Relaxed structures: P42/mnm RuO2(101) on P42/mnm MgF2(101)

1 cell of RuO2(101) on 1 of MgF2(101), with [010] along [010]; the film is strained by +2.6% and +0.9% in the plane and −1.4% along its normal. The learned potential PET-MAD placed the film on the substrate, for up to three pairs of terminations. DFT then relaxed up to 6 Å on each side of the interface, with the rest of the substrate held and the rest of the film rigid, and the same atoms of each slab alone.

The interface (32 F, 16 Mg, 20 O and 10 Ru atoms), relaxed in r2SCAN+rVV10:
78
Lattice="4.5863 0 0 0 5.495 0 0 0 44.8" pbc="T T F"
F 0.908 2.258 6.515
F 1.381 5.004 6.513
Mg 0.13 0.723 7.302
Mg 2.162 3.471 7.301
F 3.187 1.837 7.968
F 3.69 4.585 7.969
F 0.902 0.598 9.092
F 1.39 3.345 9.092
Mg 2.314 1.75 9.802
Mg 4.566 4.497 9.802
F 3.191 0.156 10.567
F 3.689 2.903 10.567
F 1.388 1.682 11.577
F 0.905 4.429 11.577
Mg 2.293 0.093 12.342
Mg 0 2.84 12.342
F 3.682 1.252 13.106
F 3.198 3.999 13.106
F 1.388 0.015 14.103
F 0.905 2.762 14.103
Mg 0 1.173 14.868
Mg 2.293 3.921 14.868
F 3.198 2.332 15.633
F 3.682 5.08 15.633
F 0.905 1.095 16.629
F 1.388 3.842 16.629
Mg 2.293 2.254 17.394
Mg 0 5.001 17.394
F 3.198 0.665 18.159
F 3.682 3.413 18.159
F 1.388 2.175 19.155
F 0.905 4.923 19.155
Mg 2.293 0.587 19.92
Mg 0 3.334 19.92
F 3.68 1.748 20.691
F 3.199 4.495 20.691
F 1.392 0.52 21.692
F 0.901 3.268 21.692
Mg 4.579 1.677 22.463
Mg 2.301 4.424 22.463
F 3.692 0.083 23.241
F 3.188 2.831 23.241
F 0.898 1.618 24.228
F 1.396 4.365 24.228
Mg 0.036 0.031 25.018
Mg 2.258 2.779 25.018
F 3.192 1.185 25.732
F 3.689 3.933 25.732
O 1.353 2.631 26.868
O 0.941 5.379 26.868
Ru 2.229 1.058 27.619
Ru 0.065 3.805 27.619
O 3.679 2.176 28.333
O 3.203 4.925 28.334
O 1.407 0.875 29.344
O 0.887 3.624 29.344
Ru 4.581 1.994 30.092
Ru 2.3 4.742 30.092
O 3.701 0.366 30.846
O 3.18 3.113 30.846
O 0.901 1.8 31.845
O 1.393 4.548 31.845
Ru 0.001 0.179 32.601
Ru 2.293 2.927 32.601
O 3.213 1.345 33.371
O 3.668 4.091 33.37
O 1.398 2.74 34.348
O 0.895 5.488 34.349
Ru 2.272 1.134 35.12
Ru 0.021 3.88 35.12
O 3.695 2.266 35.845
O 3.189 5.016 35.847
O 1.353 0.977 36.878
O 0.94 3.724 36.878
Ru 4.46 2.066 37.584
Ru 2.42 4.814 37.586
O 3.593 0.579 38.293
O 3.281 3.326 38.293

The strained slab of P42/mnm RuO2(101) alone (20 O and 10 Ru atoms), relaxed in r2SCAN+rVV10:
30
Lattice="4.5863 0 0 0 5.495 0 0 0 25.6" pbc="T T F"
O 1.308 2.634 7.117
O 0.988 5.381 7.117
Ru 2.16 1.141 7.828
Ru 0.135 3.888 7.828
O 3.659 2.209 8.527
O 3.223 4.957 8.527
O 1.401 0.893 9.567
O 0.894 3.64 9.567
Ru 4.57 2.025 10.283
Ru 2.311 4.773 10.283
O 3.703 0.396 11.046
O 3.178 3.144 11.046
O 0.896 1.838 12.044
O 1.398 4.585 12.044
Ru 0.001 0.215 12.8
Ru 2.293 2.963 12.8
O 3.214 1.38 13.57
O 3.668 4.127 13.569
O 0.895 0.028 14.549
O 1.398 2.775 14.547
Ru 2.272 1.17 15.32
Ru 0.021 3.916 15.319
O 3.695 2.301 16.044
O 3.189 5.052 16.046
O 1.353 1.013 17.077
O 0.941 3.76 17.077
Ru 4.46 2.101 17.783
Ru 2.42 4.85 17.785
O 3.593 0.615 18.492
O 3.281 3.362 18.492
